Relaxed structures: Rb2NaP

Biaxial strain was applied to Rb2NaP in the (0001) plane. Positive strain is tensile. Indices refer to the conventional cell of the ordered crystal (P63/mmc). The atoms and the rest of the lattice relaxed, so that the only stress is the imposed one.

Rb2NaP (P63/mmc), relaxed in rSCAN (GPAW):
{"group": "P6_3/mmc", "cell": {"a": 5.301, "c": 11.125}, "sites": [["Na", "2b", 0, 0, 0.25], ["P", "2c", "1/3", "2/3", 0.25], ["Rb", "4f", "1/3", "2/3", 0.5881]]}

Rb2NaP (P63/mmc), -1.5% biaxial strain in the (0001) plane, relaxed in HSE06 (our DFT code):
{"group": "P6_3/mmc", "cell": {"a": 5.215, "c": 11.5}, "sites": [["Na", "2b", 0, 0, 0.25], ["P", "2c", "1/3", "2/3", 0.25], ["Rb", "4f", "1/3", "2/3", 0.5919]]}

Rb2NaP (P63/mmc), -1.5% biaxial strain in the (0001) plane, relaxed in PBEsol (VASP):
{"group": "P6_3/mmc", "cell": {"a": 5.184, "c": 11.185}, "sites": [["Na", "2b", 0, 0, 0.25], ["P", "2c", "1/3", "2/3", 0.25], ["Rb", "4f", "1/3", "2/3", 0.5896]]}

Rb2NaP (P63/mmc), -1.5% biaxial strain in the (0001) plane, relaxed in r2SCAN (our DFT code):
{"group": "P6_3/mmc", "cell": {"a": 5.221, "c": 11.311}, "sites": [["Na", "2b", 0, 0, 0.25], ["P", "2c", "1/3", "2/3", 0.25], ["Rb", "4f", "1/3", "2/3", 0.5893]]}

Rb2NaP (P63/mmc), -1.5% biaxial strain in the (0001) plane, relaxed in LDA (our DFT code):
{"group": "P6_3/mmc", "cell": {"a": 5.084, "c": 10.845}, "sites": [["Na", "2b", 0, 0, 0.25], ["P", "2c", "1/3", "2/3", 0.25], ["Rb", "4f", "1/3", "2/3", 0.5875]]}

Rb2NaP (P63/mmc), -1.5% biaxial strain in the (0001) plane, relaxed in rSCAN (GPAW):
{"group": "P6_3/mmc", "cell": {"a": 5.221, "c": 11.302}, "sites": [["Na", "2b", 0, 0, 0.25], ["P", "2c", "1/3", "2/3", 0.25], ["Rb", "4f", "1/3", "2/3", 0.5894]]}

Rb2NaP (P63/mmc), -0.75% biaxial strain in the (0001) plane, relaxed in HSE06 (our DFT code):
{"group": "P6_3/mmc", "cell": {"a": 5.255, "c": 11.378}, "sites": [["Na", "2b", 0, 0, 0.25], ["P", "2c", "1/3", "2/3", 0.25], ["Rb", "4f", "1/3", "2/3", 0.5909]]}

Rb2NaP (P63/mmc), -0.75% biaxial strain in the (0001) plane, relaxed in PBEsol (VASP):
{"group": "P6_3/mmc", "cell": {"a": 5.223, "c": 11.084}, "sites": [["Na", "2b", 0, 0, 0.25], ["P", "2c", "1/3", "2/3", 0.25], ["Rb", "4f", "1/3", "2/3", 0.5888]]}

Rb2NaP (P63/mmc), -0.75% biaxial strain in the (0001) plane, relaxed in r2SCAN (our DFT code):
{"group": "P6_3/mmc", "cell": {"a": 5.261, "c": 11.221}, "sites": [["Na", "2b", 0, 0, 0.25], ["P", "2c", "1/3", "2/3", 0.25], ["Rb", "4f", "1/3", "2/3", 0.5887]]}

Rb2NaP (P63/mmc), -0.75% biaxial strain in the (0001) plane, relaxed in LDA (our DFT code):
{"group": "P6_3/mmc", "cell": {"a": 5.123, "c": 10.767}, "sites": [["Na", "2b", 0, 0, 0.25], ["P", "2c", "1/3", "2/3", 0.25], ["Rb", "4f", "1/3", "2/3", 0.5871]]}

Rb2NaP (P63/mmc), -0.75% biaxial strain in the (0001) plane, relaxed in rSCAN (GPAW):
{"group": "P6_3/mmc", "cell": {"a": 5.261, "c": 11.21}, "sites": [["Na", "2b", 0, 0, 0.25], ["P", "2c", "1/3", "2/3", 0.25], ["Rb", "4f", "1/3", "2/3", 0.5887]]}

Rb2NaP (P63/mmc), +0.75% biaxial strain in the (0001) plane, relaxed in HSE06 (our DFT code):
{"group": "P6_3/mmc", "cell": {"a": 5.334, "c": 11.177}, "sites": [["Na", "2b", 0, 0, 0.25], ["P", "2c", "1/3", "2/3", 0.25], ["Rb", "4f", "1/3", "2/3", 0.5892]]}

Rb2NaP (P63/mmc), +0.75% biaxial strain in the (0001) plane, relaxed in PBEsol (VASP):
{"group": "P6_3/mmc", "cell": {"a": 5.302, "c": 10.917}, "sites": [["Na", "2b", 0, 0, 0.25], ["P", "2c", "1/3", "2/3", 0.25], ["Rb", "4f", "1/3", "2/3", 0.5874]]}

Rb2NaP (P63/mmc), +0.75% biaxial strain in the (0001) plane, relaxed in r2SCAN (our DFT code):
{"group": "P6_3/mmc", "cell": {"a": 5.341, "c": 11.066}, "sites": [["Na", "2b", 0, 0, 0.25], ["P", "2c", "1/3", "2/3", 0.25], ["Rb", "4f", "1/3", "2/3", 0.5876]]}

Rb2NaP (P63/mmc), +0.75% biaxial strain in the (0001) plane, relaxed in LDA (our DFT code):
{"group": "P6_3/mmc", "cell": {"a": 5.201, "c": 10.63}, "sites": [["Na", "2b", 0, 0, 0.25], ["P", "2c", "1/3", "2/3", 0.25], ["Rb", "4f", "1/3", "2/3", 0.5863]]}

Rb2NaP (P63/mmc), +0.75% biaxial strain in the (0001) plane, relaxed in rSCAN (GPAW):
{"group": "P6_3/mmc", "cell": {"a": 5.34, "c": 11.052}, "sites": [["Na", "2b", 0, 0, 0.25], ["P", "2c", "1/3", "2/3", 0.25], ["Rb", "4f", "1/3", "2/3", 0.5876]]}

Rb2NaP (P63/mmc), +1.5% biaxial strain in the (0001) plane, relaxed in HSE06 (our DFT code):
{"group": "P6_3/mmc", "cell": {"a": 5.374, "c": 11.093}, "sites": [["Na", "2b", 0, 0, 0.25], ["P", "2c", "1/3", "2/3", 0.25], ["Rb", "4f", "1/3", "2/3", 0.5884]]}

Rb2NaP (P63/mmc), +1.5% biaxial strain in the (0001) plane, relaxed in PBEsol (VASP):
{"group": "P6_3/mmc", "cell": {"a": 5.342, "c": 10.851}, "sites": [["Na", "2b", 0, 0, 0.25], ["P", "2c", "1/3", "2/3", 0.25], ["Rb", "4f", "1/3", "2/3", 0.5869]]}

Rb2NaP (P63/mmc), +1.5% biaxial strain in the (0001) plane, relaxed in r2SCAN (our DFT code):
{"group": "P6_3/mmc", "cell": {"a": 5.38, "c": 10.997}, "sites": [["Na", "2b", 0, 0, 0.25], ["P", "2c", "1/3", "2/3", 0.25], ["Rb", "4f", "1/3", "2/3", 0.5871]]}

Rb2NaP (P63/mmc), +1.5% biaxial strain in the (0001) plane, relaxed in LDA (our DFT code):
{"group": "P6_3/mmc", "cell": {"a": 5.239, "c": 10.571}, "sites": [["Na", "2b", 0, 0, 0.25], ["P", "2c", "1/3", "2/3", 0.25], ["Rb", "4f", "1/3", "2/3", 0.586]]}

Rb2NaP (P63/mmc), +1.5% biaxial strain in the (0001) plane, relaxed in rSCAN (GPAW):
{"group": "P6_3/mmc", "cell": {"a": 5.38, "c": 10.984}, "sites": [["Na", "2b", 0, 0, 0.25], ["P", "2c", "1/3", "2/3", 0.25], ["Rb", "4f", "1/3", "2/3", 0.5872]]}

Rb2NaP (P63/mmc), +1.5% biaxial strain in the (0001) plane, other dimensions held, relaxed in HSE06 (our DFT code):
{"group": "P6_3/mmc", "cell": {"a": 5.374, "c": 11.273}, "sites": [["Na", "2b", 0, 0, 0.25], ["P", "2c", "1/3", "2/3", 0.25], ["Rb", "4f", "1/3", "2/3", 0.5899]]}

Rb2NaP (P63/mmc), +1.5% biaxial strain in the (0001) plane, other dimensions held, relaxed in PBEsol (VASP):
{"group": "P6_3/mmc", "cell": {"a": 5.342, "c": 10.995}, "sites": [["Na", "2b", 0, 0, 0.25], ["P", "2c", "1/3", "2/3", 0.25], ["Rb", "4f", "1/3", "2/3", 0.588]]}

Rb2NaP (P63/mmc), +1.5% biaxial strain in the (0001) plane, other dimensions held, relaxed in r2SCAN (our DFT code):
{"group": "P6_3/mmc", "cell": {"a": 5.38, "c": 11.139}, "sites": [["Na", "2b", 0, 0, 0.25], ["P", "2c", "1/3", "2/3", 0.25], ["Rb", "4f", "1/3", "2/3", 0.5881]]}

Rb2NaP (P63/mmc), +1.5% biaxial strain in the (0001) plane, other dimensions held, relaxed in LDA (our DFT code):
{"group": "P6_3/mmc", "cell": {"a": 5.239, "c": 10.695}, "sites": [["Na", "2b", 0, 0, 0.25], ["P", "2c", "1/3", "2/3", 0.25], ["Rb", "4f", "1/3", "2/3", 0.5868]]}

Rb2NaP (P63/mmc), +1.5% biaxial strain in the (0001) plane, other dimensions held, relaxed in rSCAN (GPAW):
{"group": "P6_3/mmc", "cell": {"a": 5.38, "c": 11.128}, "sites": [["Na", "2b", 0, 0, 0.25], ["P", "2c", "1/3", "2/3", 0.25], ["Rb", "4f", "1/3", "2/3", 0.5882]]}
